Relaxed point defects in ZnPSeS2 (C2/m)

Each is one defect in a periodic cell, named by the atoms that it adds and removes. Nearby atoms may have rearranged, and its site needn't be the most stable one. Unless it was free, the lattice is the bulk crystal's, which may come from another functional.

One Zn vacancy (P10S20Se10Zn9, charge +2), relaxed in r2SCAN+rVV10:
49
Lattice="0 -10.396 0 8.1124 0 -6.6268 7.1598 -5.198 6.6109" pbc="T T T"
Zn 8.122 -1.656 -6.616
P 8.181 -5.141 -5.514
S 9.102 -3.364 -5.076
Se 9.139 -10.288 -4.959
S 9.171 -6.775 -4.932
Se 6.08 -5.196 -4.913
Se 11.238 -10.467 -1.71
Se 5.167 -10.413 -1.691
S 2.141 -8.683 -1.687
Se 8.138 -5.208 -1.734
S 8.188 -12.169 -1.577
S 8.174 -8.728 -1.614
S 11.186 -6.976 -1.586
S 5.094 -6.915 -1.609
S 5.102 -3.474 -1.58
S 11.234 -3.531 -1.636
S 2.076 -1.696 -1.609
P 3.047 -10.379 -1.132
P 9.138 -10.435 -1.097
P 6.047 -5.203 -1.106
P 12.163 -5.25 -1.116
Zn 12.404 -12.274 -0.013
Zn 6.126 -12.195 0.014
Zn 6.084 -8.619 -0.006
Zn 12.217 -8.649 -0.01
Zn 2.898 -7.043 -0.031
Zn 9.134 -7.016 -0.037
Zn 3.053 -3.403 -0.006
Zn 9.193 -3.43 -0.005
P 3.106 -10.378 1.068
P 9.218 -10.427 1.097
P 6.142 -5.207 1.089
P 12.226 -5.211 1.086
S 13.164 -13.922 1.614
S 4.065 -12.092 1.582
S 10.184 -12.148 1.574
S 10.175 -8.71 1.574
S 4.059 -8.647 1.551
S 7.105 -6.925 1.574
S 13.184 -6.921 1.598
Se 10.103 -5.258 1.646
S 7.09 -3.485 1.598
Se 7.124 -10.415 1.71
Se 4.042 -5.227 1.697
Se 9.21 -10.37 4.92
Se 6.128 -5.218 4.905
S 6.167 -12.051 4.997
S 6.173 -8.614 5.05
P 7.107 -10.368 5.524

One Zn vacancy (P10S20Se10Zn9, charge -2), relaxed in r2SCAN+rVV10:
49
Lattice="0 -10.396 0 8.1124 0 -6.6268 7.1598 -5.198 6.6109" pbc="T T T"
P 8.203 -5.179 -5.525
S 9.095 -3.406 -5.081
S 9.142 -6.845 -4.985
Se 9.154 -10.36 -4.907
Se 6.084 -5.185 -4.932
Se 5.138 -10.447 -1.699
Se 11.235 -10.438 -1.706
S 2.083 -8.717 -1.673
Se 8.148 -5.209 -1.723
S 8.169 -12.131 -1.565
S 8.157 -8.71 -1.58
S 5.068 -6.915 -1.604
S 5.087 -3.507 -1.594
S 11.213 -3.492 -1.556
S 2.051 -1.712 -1.592
S 11.17 -6.92 -1.547
P 3.01 -10.386 -1.125
P 9.144 -10.413 -1.1
P 6.045 -5.22 -1.123
P 12.197 -5.212 -1.099
Zn 12.453 -12.254 0.011
Zn 6.101 -12.157 -0.004
Zn 6.062 -8.657 -0.04
Zn 12.282 -8.647 -0.049
Zn 2.817 -7.071 -0.022
Zn 9.172 -6.966 -0.012
Zn 15.268 -6.745 -0.015
Zn 9.222 -3.453 -0.001
Zn 3.002 -3.442 0.026
P 3.084 -10.41 1.081
P 9.236 -10.417 1.097
P 6.135 -5.214 1.075
P 12.268 -5.181 1.108
S 4.108 -12.117 1.535
S 4.076 -8.692 1.533
S 7.104 -6.935 1.538
S 7.124 -3.509 1.548
S 13.204 -13.91 1.646
S 10.211 -12.111 1.583
S 10.195 -8.703 1.568
S 13.223 -6.903 1.579
Se 7.136 -10.401 1.702
Se 4.042 -5.239 1.679
Se 10.137 -5.238 1.673
Se 9.195 -10.391 4.922
Se 6.125 -5.169 4.883
S 6.134 -12.046 4.974
S 6.184 -8.61 5.059
P 7.077 -10.381 5.51

One Zn vacancy (P10S20Se10Zn9, charge -4), loosely relaxed in r2SCAN+rVV10:
49
Lattice="0 -10.396 0 8.1124 0 -6.6268 7.1598 -5.198 6.6109" pbc="T T T"
Zn 8.154 -1.619 -6.582
P 8.204 -5.207 -5.561
S 9.079 -6.933 -5.062
S 9.139 -3.499 -5.07
Se 6.079 -5.263 -4.963
Se 9.148 -10.441 -4.835
S 6.121 -8.82 -4.756
S 8.122 -11.933 -1.658
Se 5.08 -10.504 -1.652
Se 11.167 -10.31 -1.742
S 5.069 -3.538 -1.672
S 8.113 -8.517 -1.585
Se 8.521 -4.8 -1.628
S 11.278 -6.834 -1.544
P 6.084 -5.382 -1.505
S 2.077 -1.833 -1.505
S 4.585 -7.097 -1.366
S 11.468 -3.359 -1.416
P 9.083 -10.25 -1.152
P 2.958 -10.461 -1.052
P 12.307 -5.158 -1.001
Zn 9.148 -6.678 -0.197
Zn 6.036 -12.266 -0.079
Zn 5.932 -8.57 -0.084
Zn 3.167 -3.584 -0.1
Zn 12.166 -8.667 -0.039
Zn 12.763 -12.447 0.145
Zn 2.798 -7.135 0.074
Zn 9.199 -3.306 0.102
P 6.156 -5.247 0.753
P 9.184 -10.349 1.049
P 3.083 -10.482 1.16
P 12.302 -5.241 1.209
S 7.153 -6.897 1.402
S 7.054 -3.516 1.42
S 10.15 -12.07 1.535
S 4.092 -12.176 1.596
Se 7.094 -10.364 1.648
S 10.183 -8.69 1.575
S 13.24 -6.991 1.605
Se 4.127 -5.205 1.622
S 4.046 -8.777 1.665
Se 10.2 -5.262 1.777
Se 9.137 -10.43 4.844
S 6.068 -11.948 4.894
S 9.038 -14.107 5.009
Se 6.25 -5.113 5.017
S 6.138 -8.567 5.103
P 7.071 -10.328 5.468

One P vacancy (P9S20Se10Zn10, charge +1), loosely relaxed in r2SCAN+rVV10:
49
Lattice="0 -10.396 0 8.1124 0 -6.6268 7.1598 -5.198 6.6109" pbc="T T T"
P 8.204 -5.197 -5.52
S 9.161 -6.913 -5.05
S 9.16 -3.473 -5.064
Se 9.208 -10.394 -4.91
S 6.176 -8.736 -4.944
Se 6.101 -5.19 -4.882
S 6.169 -1.658 -4.935
Se 5.108 -10.399 -1.754
Se 8.153 -5.196 -1.766
S 8.096 -12.206 -1.669
S 8.088 -8.592 -1.676
S 2.061 -8.671 -1.578
S 5.07 -6.896 -1.608
S 5.069 -3.498 -1.604
S 2.053 -1.729 -1.576
S 11.237 -6.933 -1.522
S 11.243 -3.484 -1.549
Se 9.293 -10.397 -1.425
P 3.023 -10.4 -1.111
P 6.053 -5.197 -1.122
P 12.206 -5.203 -1.068
Zn 6.139 -12.151 -0.075
Zn 6.135 -8.628 -0.077
Zn 9.167 -3.483 -0.054
Zn 0.084 -8.651 -0.035
Zn 3.082 -6.925 0.008
Zn 9.145 -6.899 -0.044
Zn 3.095 -3.454 0.018
Zn 0.075 -1.747 -0.035
Zn 12.45 -12.304 0.207
Zn 12.444 -8.472 0.198
P 9.326 -10.394 0.95
P 3.186 -10.395 1.082
P 6.197 -5.196 1.078
P 12.292 -5.197 1.139
S 10.279 -12.113 1.403
S 10.275 -8.674 1.402
S 4.161 -8.685 1.547
S 7.164 -6.911 1.542
S 7.169 -3.483 1.539
S 4.167 -12.097 1.562
Se 7.261 -10.393 1.584
Se 4.101 -5.196 1.715
Se 10.194 -5.189 1.732
Se 9.151 -10.397 4.872
Se 6.186 -5.208 4.927
S 6.033 -12.092 5.073
S 6.034 -8.714 5.06
P 7.067 -10.399 5.524

One P vacancy (P9S20Se10Zn10, charge -1), loosely relaxed in r2SCAN+rVV10:
49
Lattice="0 -10.396 0 8.1124 0 -6.6268 7.1598 -5.198 6.6109" pbc="T T T"
Zn 8.136 -8.647 -6.601
Zn 8.123 -1.729 -6.61
P 8.129 -5.194 -5.536
S 9.094 -6.909 -5.036
S 9.081 -3.468 -5.045
Se 9.162 -10.381 -4.884
Se 6.048 -5.198 -4.896
Se 5.113 -10.411 -1.822
Se 8.031 -5.198 -1.818
S 8.131 -2.632 -1.652
S 2.082 -8.683 -1.57
S 8.128 -7.763 -1.624
S 4.872 -6.856 -1.557
S 11.299 -6.902 -1.611
S 4.873 -3.538 -1.55
S 11.294 -3.513 -1.628
S 2.074 -1.732 -1.555
Se 10.628 -10.391 -1.226
P 3.043 -10.402 -1.095
P 5.891 -5.199 -1.055
P 12.247 -5.203 -1.13
Zn 6.331 -12.308 -0.377
Zn 6.31 -8.511 -0.395
Zn 12.215 -12.156 -0.038
Zn 12.229 -8.639 -0.02
Zn 3.043 -6.985 0.161
Zn 3.043 -3.395 0.162
Zn 9.266 -3.285 0.215
Zn 9.239 -7.107 0.251
P 9.556 -10.389 0.737
Se 7.352 -10.397 1.009
P 3.157 -10.392 1.106
P 12.298 -5.196 1.07
P 6.108 -5.194 1.158
S 13.231 -13.885 1.594
S 4.141 -12.066 1.603
S 4.157 -8.712 1.57
S 13.239 -6.897 1.602
Se 10.146 -5.192 1.631
S 7.016 -3.475 1.645
S 10.217 -12.079 1.674
S 10.21 -8.709 1.692
S 7.014 -6.9 1.672
Se 3.994 -5.187 1.774
Se 9.12 -10.408 4.916
S 6.05 -8.706 5.042
Se 6.266 -5.193 4.966
S 6.057 -12.102 5.054
P 7.052 -10.399 5.508

One P vacancy (P9S20Se10Zn10, charge -3), loosely relaxed in r2SCAN+rVV10:
49
Lattice="0 -10.396 0 8.1124 0 -6.6268 7.1598 -5.198 6.6109" pbc="T T T"
P 8.156 -5.198 -5.484
S 9.145 -6.91 -5.028
S 9.143 -3.484 -5.027
Se 9.098 -10.395 -4.899
Se 6.093 -5.195 -4.842
Se 5.07 -10.401 -1.74
S 11.234 -6.891 -1.705
Se 2.063 -5.203 -1.681
S 11.258 -3.488 -1.711
S 2.025 -8.684 -1.558
Se 8.155 -5.206 -1.614
S 2.022 -1.715 -1.558
Se 11.052 -10.383 -1.526
S 5.108 -6.91 -1.48
S 5.107 -3.485 -1.483
S 8.195 -11.975 -1.309
S 8.206 -8.786 -1.268
P 12.166 -5.198 -1.195
P 3.007 -10.397 -1.096
P 6.073 -5.197 -0.986
Zn 15.249 -13.839 -0.002
Zn 12.075 -12.067 -0.036
P 9.162 -10.398 0.012
Zn 12.061 -8.686 -0.04
Zn 3.082 -6.952 0.028
Zn 15.244 -6.957 -0.003
Zn 3.084 -3.44 0.03
Zn 9.188 -3.307 -0.044
Zn 6.257 -12.098 0.053
Zn 6.246 -8.712 0.064
Zn 9.143 -7.083 0.073
P 12.249 -5.197 1.01
P 3.088 -10.396 1.11
P 6.158 -5.193 1.218
S 10.122 -12.006 1.305
S 10.13 -8.815 1.333
S 13.218 -13.885 1.508
Se 7.269 -10.406 1.544
S 13.208 -6.917 1.499
S 4.049 -12.096 1.601
S 4.05 -8.692 1.594
Se 10.169 -5.183 1.643
S 7.071 -6.902 1.735
Se 4.023 -5.193 1.742
S 7.093 -3.5 1.724
Se 6.19 -5.199 4.913
S 6.157 -12.099 5.067
S 6.165 -8.694 5.054
P 7.121 -10.395 5.548

One P vacancy (P9S20Se10Zn10, charge -5), loosely relaxed in r2SCAN+rVV10:
49
Lattice="0 -10.396 0 8.1124 0 -6.6268 7.1598 -5.198 6.6109" pbc="T T T"
P 8.153 -5.197 -5.48
S 9.156 -6.902 -5.026
S 9.156 -3.491 -5.023
Se 9.088 -10.399 -4.906
Se 6.103 -5.199 -4.83
Se 5.066 -10.399 -1.75
S 11.25 -6.893 -1.739
Se 2.078 -5.2 -1.679
S 11.268 -3.494 -1.732
Se 11.159 -10.399 -1.641
S 2.018 -8.691 -1.561
Se 8.141 -5.211 -1.571
S 2.008 -1.708 -1.559
S 5.08 -6.901 -1.46
S 5.089 -3.496 -1.462
S 8.136 -12.127 -1.417
S 8.126 -8.699 -1.444
P 12.168 -5.199 -1.215
P 3.012 -10.399 -1.105
P 6.064 -5.199 -0.967
Zn 11.941 -8.726 -0.053
Zn 15.244 -13.839 -0.007
Zn 11.96 -12.041 -0.032
P 9.166 -10.388 0.016
Zn 9.11 -7.175 0.004
Zn 15.232 -6.958 0.003
Zn 3.095 -6.949 0.033
Zn 3.095 -3.447 0.026
Zn 9.189 -3.206 0.028
Zn 6.383 -12.039 0.084
Zn 6.364 -8.759 0.052
P 12.257 -5.194 0.99
P 3.079 -10.398 1.104
P 6.157 -5.194 1.237
S 10.172 -8.666 1.436
S 13.252 -13.894 1.48
S 10.202 -12.088 1.47
S 13.224 -6.908 1.475
S 4.023 -12.106 1.581
S 4.019 -8.69 1.585
Se 10.185 -5.18 1.6
Se 7.165 -10.381 1.679
S 7.059 -6.896 1.761
Se 4.017 -5.192 1.758
S 7.073 -3.5 1.763
Se 6.197 -5.202 4.903
S 6.194 -12.104 5.066
S 6.192 -8.688 5.068
P 7.134 -10.395 5.549

One P vacancy (P9S20Se10Zn10, charge -2, atomic moments summing to 0.7 μB), relaxed in r2SCAN+rVV10:
49
Lattice="0 -10.396 0 8.1124 0 -6.6268 7.1598 -5.198 6.6109" pbc="T T T"
Zn 8.104 -8.636 -6.618
P 8.157 -5.194 -5.485
S 9.135 -6.909 -5.021
S 9.136 -3.479 -5.023
Se 9.1 -10.389 -4.902
Se 6.085 -5.188 -4.848
Se 5.081 -10.405 -1.734
S 11.23 -6.896 -1.691
Se 2.063 -5.206 -1.683
S 11.255 -3.483 -1.701
S 2.037 -8.684 -1.568
Se 8.163 -5.216 -1.611
S 2.033 -1.721 -1.565
Se 11.031 -10.384 -1.508
S 5.123 -6.919 -1.493
S 5.12 -3.485 -1.498
S 8.193 -11.97 -1.284
S 8.198 -8.817 -1.266
P 12.172 -5.198 -1.191
P 3.009 -10.4 -1.099
P 6.064 -5.199 -0.988
Zn 12.128 -12.089 -0.036
P 9.158 -10.395 0.014
Zn 12.099 -8.67 -0.036
Zn 3.069 -6.957 0.026
Zn 15.256 -6.957 -0.006
Zn 3.076 -3.443 0.028
Zn 9.197 -3.35 -0.044
Zn 6.211 -12.105 0.072
Zn 6.194 -8.698 0.071
Zn 9.127 -7.045 0.06
P 12.262 -5.194 1.011
P 3.09 -10.399 1.106
P 6.153 -5.194 1.214
S 10.124 -11.978 1.294
S 10.121 -8.818 1.317
S 13.209 -13.876 1.52
Se 7.292 -10.403 1.542
S 13.206 -6.91 1.52
S 4.049 -12.1 1.604
S 4.059 -8.693 1.589
Se 10.161 -5.178 1.63
S 7.074 -6.908 1.724
Se 4.024 -5.196 1.74
S 7.096 -3.496 1.711
Se 6.191 -5.198 4.914
S 6.149 -12.097 5.067
S 6.158 -8.692 5.053
P 7.12 -10.392 5.549

One P vacancy (P9S20Se10Zn10, charge -4, atomic moments summing to 0.6 μB), relaxed in r2SCAN+rVV10:
49
Lattice="0 -10.396 0 8.1124 0 -6.6268 7.1598 -5.198 6.6109" pbc="T T T"
P 8.155 -5.196 -5.485
S 9.15 -6.905 -5.029
S 9.149 -3.487 -5.027
Se 9.09 -10.396 -4.908
Se 6.1 -5.197 -4.838
Se 5.067 -10.399 -1.747
S 11.242 -6.89 -1.726
Se 2.077 -5.202 -1.677
S 11.261 -3.488 -1.72
Se 11.109 -10.394 -1.573
S 2.024 -8.688 -1.562
Se 8.149 -5.211 -1.589
S 2.016 -1.712 -1.562
S 5.095 -6.908 -1.467
S 5.103 -3.49 -1.469
S 8.157 -8.765 -1.369
S 8.178 -12.06 -1.346
P 12.166 -5.195 -1.208
P 3.01 -10.4 -1.101
P 6.068 -5.2 -0.974
Zn 15.245 -13.832 -0.011
Zn 12.014 -12.063 -0.023
P 9.165 -10.392 0.015
Zn 11.993 -8.692 -0.045
Zn 9.107 -7.134 0.007
Zn 3.092 -6.958 0.033
Zn 15.236 -6.957 -0.002
Zn 3.091 -3.441 0.026
Zn 9.191 -3.255 0.029
Zn 6.324 -12.072 0.073
Zn 6.302 -8.737 0.053
P 12.256 -5.193 0.996
P 3.083 -10.399 1.107
P 6.158 -5.196 1.23
S 10.166 -12.03 1.403
S 10.138 -8.727 1.373
S 13.24 -13.888 1.491
S 13.217 -6.91 1.486
S 4.033 -12.103 1.594
Se 7.219 -10.391 1.608
S 4.032 -8.695 1.596
Se 10.179 -5.184 1.618
S 7.065 -6.9 1.747
Se 4.021 -5.192 1.747
S 7.08 -3.499 1.747
Se 6.193 -5.2 4.908
S 6.179 -12.098 5.059
S 6.182 -8.69 5.057
P 7.131 -10.394 5.545

One Se vacancy (P10S20Se9Zn10, charge +2), relaxed in r2SCAN+rVV10:
49
Lattice="0 -10.396 0 8.1124 0 -6.6268 7.1598 -5.198 6.6109" pbc="T T T"
P 8.137 -5.196 -5.6
S 9.106 -6.916 -5.129
S 9.113 -3.471 -5.147
Se 6.053 -5.193 -4.942
S 8.236 -12.13 -1.71
Se 11.249 -10.398 -1.678
S 8.233 -8.672 -1.722
Se 8.146 -5.203 -1.728
Se 5.06 -10.393 -1.621
S 11.21 -6.916 -1.564
S 11.204 -3.493 -1.581
S 5.074 -6.922 -1.548
S 5.071 -3.472 -1.544
S 2.024 -8.695 -1.342
S 2.017 -1.697 -1.34
P 9.145 -10.397 -1.166
P 6.057 -5.197 -1.09
P 12.178 -5.199 -1.111
P 3.001 -10.396 -0.887
Zn 15.057 -13.667 -0.212
Zn 6.379 -12.248 -0.191
Zn 6.386 -8.535 -0.185
Zn 15.059 -7.125 -0.207
Zn 3.027 -3.587 -0.052
Zn 12.157 -12.148 0.034
Zn 12.175 -8.643 0.037
Zn 9.208 -6.91 0.007
Zn 3.029 -6.813 -0.045
Zn 9.211 -3.506 0
P 9.185 -10.394 1.033
P 6.166 -5.194 1.106
P 12.333 -5.194 1.086
P 3.509 -10.393 1.25
S 13.338 -13.885 1.541
S 10.121 -12.112 1.562
Se 7.045 -10.391 1.551
S 10.127 -8.682 1.568
S 7.131 -6.912 1.583
S 13.346 -6.889 1.555
S 7.125 -3.472 1.577
Se 4.051 -5.196 1.72
Se 10.24 -5.2 1.745
S 3.895 -8.645 1.935
S 3.868 -12.136 1.957
Se 9.182 -10.399 4.786
S 6.088 -12.071 4.893
S 6.088 -8.72 4.902
Se 6.172 -5.2 4.89
P 7.087 -10.399 5.428

One Se vacancy (P10S20Se9Zn10, charge -2), loosely relaxed in r2SCAN+rVV10:
49
Lattice="0 -10.396 0 8.1124 0 -6.6268 7.1598 -5.198 6.6109" pbc="T T T"
S 9.004 -7.534 -5.202
P 8.367 -5.199 -5.171
S 8.985 -2.846 -5.2
Se 6.118 -5.202 -4.853
Se 5.11 -10.404 -1.775
Se 11.208 -10.393 -1.73
S 2.153 -8.688 -1.744
S 5.121 -6.893 -1.665
Se 8.204 -5.209 -1.711
S 5.132 -3.511 -1.685
S 2.153 -1.721 -1.731
S 8.156 -12.11 -1.573
S 8.155 -8.693 -1.587
S 11.278 -6.928 -1.587
S 11.268 -3.468 -1.587
Se 2.098 -5.19 -1.494
P 6.062 -5.2 -1.17
P 3.02 -10.4 -1.096
P 9.139 -10.399 -1.098
P 12.149 -5.196 -1.048
Zn 6.045 -12.153 -0.135
Zn 6.06 -8.659 -0.142
Zn 9.15 -6.978 -0.018
Zn 9.154 -3.413 -0.019
Zn 12.314 -12.135 0.144
Zn 12.325 -8.655 0.157
Zn 2.882 -7.072 0.264
Zn 2.861 -3.323 0.284
P 6.116 -5.194 1.037
P 2.986 -10.392 1.133
P 9.22 -10.391 1.104
P 12.194 -5.192 1.152
S 4.208 -12.057 1.434
S 4.216 -8.731 1.428
S 7.068 -6.906 1.538
S 7.064 -3.479 1.538
S 10.203 -12.097 1.571
S 10.198 -8.675 1.557
Se 10.046 -5.187 1.627
S 13.145 -13.916 1.661
Se 7.155 -10.394 1.716
S 13.149 -6.861 1.665
Se 4.023 -5.195 1.731
Se 6.177 -5.196 4.943
S 6.123 -11.997 5.087
S 6.111 -8.802 5.088
P 7.188 -10.397 5.822
Zn 7.236 -13.741 6.199
Zn 7.218 -7.051 6.192

One Se vacancy (P10S20Se9Zn10, charge -4), loosely relaxed in r2SCAN+rVV10:
49
Lattice="0 -10.396 0 8.1124 0 -6.6268 7.1598 -5.198 6.6109" pbc="T T T"
Zn 8.334 -9.191 -6.172
Zn 8.309 -1.123 -6.156
P 8.284 -5.195 -5.091
S 9.159 -7.421 -5.014
S 9.105 -2.933 -5.029
Se 5.093 -10.402 -1.805
Se 11.195 -10.407 -1.814
Se 8.18 -5.21 -1.787
S 5.129 -3.503 -1.755
S 5.115 -6.89 -1.739
S 8.133 -12.106 -1.623
S 2.087 -8.707 -1.644
S 8.139 -8.71 -1.641
S 11.133 -6.952 -1.562
S 11.142 -3.474 -1.594
S 2.071 -1.676 -1.635
Se 2.041 -5.188 -1.485
P 6.053 -5.196 -1.241
P 12.14 -5.211 -1.199
P 3.007 -10.391 -1.055
P 9.131 -10.408 -1.149
Zn 6.052 -12.135 -0.194
Zn 6.057 -8.662 -0.214
Zn 9.162 -6.95 -0.055
Zn 9.178 -3.46 -0.067
Zn 12.389 -12.15 -0.03
Zn 12.402 -8.628 0.005
Zn 2.822 -7.095 0.138
Zn 2.783 -3.269 0.159
P 6.116 -5.193 0.964
P 12.183 -5.193 1.028
P 9.219 -10.4 1.055
P 3.097 -10.384 1.184
S 4.276 -12.104 1.392
S 4.299 -8.681 1.391
S 7.105 -3.494 1.449
S 10.201 -12.106 1.499
S 10.187 -8.684 1.501
S 7.098 -6.892 1.456
S 13.097 -13.901 1.592
S 13.124 -6.865 1.603
Se 4.027 -5.186 1.601
Se 10.078 -5.2 1.643
Se 7.162 -10.391 1.681
Se 13.155 -10.403 1.691
Se 5.966 -5.238 4.623
S 6.238 -12.12 5.212
S 6.202 -8.737 5.187
P 7.124 -10.411 5.878

One Se vacancy (P10S20Se9Zn10, charge -1, atomic moments summing to 0.6 μB), relaxed in r2SCAN+rVV10:
49
Lattice="0 -10.396 0 8.1124 0 -6.6268 7.1598 -5.198 6.6109" pbc="T T T"
P 8.247 -5.202 -5.349
S 9.095 -7.248 -5.181
S 9.096 -3.149 -5.183
Se 6.063 -5.197 -4.906
Se 5.08 -10.399 -1.721
Se 11.185 -10.398 -1.736
Se 8.169 -5.2 -1.724
S 8.133 -12.111 -1.558
S 2.092 -8.69 -1.634
S 8.13 -8.691 -1.566
S 5.091 -6.902 -1.6
S 11.247 -6.922 -1.601
Se 2.066 -5.198 -1.631
S 5.094 -3.496 -1.602
S 11.246 -3.479 -1.602
S 2.088 -1.71 -1.627
P 9.111 -10.399 -1.091
P 6.048 -5.199 -1.124
P 12.169 -5.2 -1.094
P 2.996 -10.398 -1.015
Zn 6.062 -12.094 -0.023
Zn 6.064 -8.691 -0.027
Zn 9.139 -6.952 -0.014
Zn 9.152 -3.44 -0.008
Zn 12.234 -12.147 0.065
Zn 12.239 -8.64 0.065
Zn 3.036 -7.023 0.102
Zn 3.036 -3.361 0.106
P 9.231 -10.394 1.108
P 6.154 -5.196 1.078
P 12.279 -5.196 1.102
P 2.958 -10.392 1.198
S 4.164 -12.065 1.512
S 4.162 -8.714 1.504
S 13.268 -13.91 1.571
S 10.2 -12.112 1.576
S 10.197 -8.669 1.564
S 7.122 -6.902 1.568
S 13.274 -6.876 1.573
S 7.122 -3.485 1.559
Se 7.156 -10.39 1.74
Se 4.058 -5.19 1.722
Se 10.156 -5.198 1.665
Se 6.197 -5.202 4.943
S 6.098 -12.029 5.015
S 6.094 -8.773 5.016
P 7.153 -10.4 5.651
Zn 7.14 -13.69 6.328
Zn 7.124 -7.106 6.335

One Se vacancy (P10S20Se9Zn10, charge -3, atomic moments summing to 0.6 μB), loosely relaxed in r2SCAN+rVV10:
49
Lattice="0 -10.396 0 8.1124 0 -6.6268 7.1598 -5.198 6.6109" pbc="T T T"
Zn 8.311 -0.993 -6.293
P 8.327 -5.352 -5.175
S 9.075 -7.403 -5.084
S 9.038 -2.732 -5.091
Se 6.081 -5.299 -4.876
Se 5.127 -10.383 -1.802
Se 11.197 -10.441 -1.791
Se 8.168 -5.229 -1.752
S 2.136 -8.666 -1.664
S 5.103 -6.905 -1.665
S 5.114 -3.512 -1.715
S 2.06 -1.62 -1.669
S 8.112 -12.125 -1.589
S 8.146 -8.733 -1.614
S 11.173 -6.997 -1.567
S 11.169 -3.519 -1.647
Se 2.069 -5.177 -1.472
P 6.041 -5.2 -1.191
P 12.111 -5.246 -1.161
P 3.044 -10.374 -1.074
P 9.134 -10.436 -1.128
Zn 6.032 -12.151 -0.151
Zn 6.066 -8.671 -0.124
Zn 9.174 -6.999 -0.064
Zn 9.16 -3.458 -0.083
Zn 12.324 -12.145 -0.02
Zn 12.476 -8.651 0.109
Zn 2.924 -7.041 0.175
Zn 2.716 -3.197 0.223
P 6.118 -5.19 1.014
P 9.237 -10.415 1.075
P 12.174 -5.201 1.055
P 3.037 -10.365 1.162
S 4.244 -12.051 1.424
S 4.243 -8.68 1.441
S 10.2 -12.135 1.516
S 10.242 -8.711 1.509
S 7.095 -6.899 1.5
S 7.101 -3.489 1.494
S 13.117 -13.913 1.562
S 13.184 -6.833 1.617
Se 10.06 -5.211 1.624
Se 7.183 -10.389 1.72
Se 4.028 -5.153 1.674
Se 6.034 -5.347 4.755
S 6.136 -8.873 5.13
S 6.227 -12.208 5.163
P 7.14 -10.474 5.822
Zn 7.262 -14.035 6.509

One S vacancy (P10S19Se10Zn10, charge -2), loosely relaxed in r2SCAN+rVV10:
49
Lattice="0 -10.396 0 8.1124 0 -6.6268 7.1598 -5.198 6.6109" pbc="T T T"
P 8.259 -5.19 -5.265
Se 9.083 -10.076 -5.161
S 9.052 -3.255 -5.105
Se 6.007 -5.18 -4.904
Se 5.162 -10.52 -1.756
Se 11.189 -10.434 -1.758
Se 8.078 -5.284 -1.725
S 2.06 -1.756 -1.663
S 8.133 -12.16 -1.605
S 8.137 -8.727 -1.608
S 11.149 -6.93 -1.584
S 5.072 -3.515 -1.582
S 4.914 -6.906 -1.477
S 11.226 -3.486 -1.532
P 3.015 -10.415 -1.293
P 9.115 -10.458 -1.135
P 5.979 -5.236 -1.081
P 12.17 -5.239 -1.097
Zn 6.049 -8.679 -0.152
Zn 1.021 -8.014 -0.062
Zn 15.154 -6.888 -0.052
Zn 6.046 -12.174 0.023
Zn 12.22 -8.731 0.018
Zn 9.146 -7.018 -0.045
Zn 9.197 -3.475 -0.05
Zn 2.898 -3.416 -0.038
Zn 12.407 -12.267 0.131
Zn 2.983 -6.827 0.406
P 3.098 -10.331 0.942
P 9.188 -10.45 1.066
P 6.125 -5.198 1.115
P 12.224 -5.228 1.111
S 3.94 -12.087 1.505
S 10.119 -8.719 1.542
S 7.117 -3.484 1.541
S 10.169 -12.14 1.56
S 4.252 -8.794 1.565
S 7.052 -6.921 1.586
S 13.17 -6.939 1.59
Se 10.088 -5.286 1.615
S 13.13 -13.958 1.73
Se 7.092 -10.41 1.671
Se 4.033 -5.054 1.795
S 9.301 -14.043 4.51
Se 9.11 -10.237 4.848
Se 6.103 -5.252 4.865
S 6.04 -8.784 5.112
S 6.318 -12.229 5.324
P 7.138 -10.381 5.747

One S vacancy (P10S19Se10Zn10, charge -4), loosely relaxed in r2SCAN+rVV10:
49
Lattice="0 -10.396 0 8.1124 0 -6.6268 7.1598 -5.198 6.6109" pbc="T T T"
Zn 8.127 -8.443 -6.332
P 8.165 -5.232 -5.392
S 8.982 -3.325 -5.158
S 6.158 -1.555 -4.991
Se 9.265 -10.508 -4.908
Se 11.233 -10.315 -1.788
S 2.345 -8.84 -1.814
S 8.252 -12.054 -1.739
S 8.166 -8.641 -1.667
Se 8.122 -5.23 -1.714
Se 5.292 -10.569 -1.612
S 5.176 -6.959 -1.555
S 11.26 -3.44 -1.613
S 2.172 -1.811 -1.639
S 11.295 -6.821 -1.545
S 5 -3.627 -1.491
P 9.145 -10.335 -1.206
P 3.145 -10.516 -1.149
P 12.261 -5.11 -1.065
P 6.023 -5.263 -0.907
Zn 9.21 -3.451 -0.253
Zn 12.3 -8.526 -0.054
Zn 12.265 -11.942 0.03
Zn 6.032 -8.543 0.031
Zn 9.06 -6.898 0.009
Zn 6.066 -12.316 0.077
Zn 2.003 -7.173 0.088
Zn 2.955 -3.871 0.267
P 9.246 -10.337 0.997
P 3.229 -10.586 1.079
P 12.312 -5.102 1.142
P 6.114 -5.094 1.331
S 7.465 -3.395 1.329
S 10.261 -12.001 1.495
S 10.167 -8.594 1.477
Se 3.371 -5.875 1.534
S 13.223 -13.745 1.632
S 4.102 -12.387 1.558
Se 7.172 -10.32 1.633
Se 13.131 -10.182 1.648
S 7.177 -6.879 1.587
S 4.248 -8.997 1.694
Se 10.212 -5.135 1.674
Se 9.035 -10.462 4.831
S 5.881 -11.855 4.925
Se 6.267 -4.972 5.001
S 6.153 -8.537 5.051
P 7.005 -10.324 5.598
Zn 7.317 -6.897 6.456
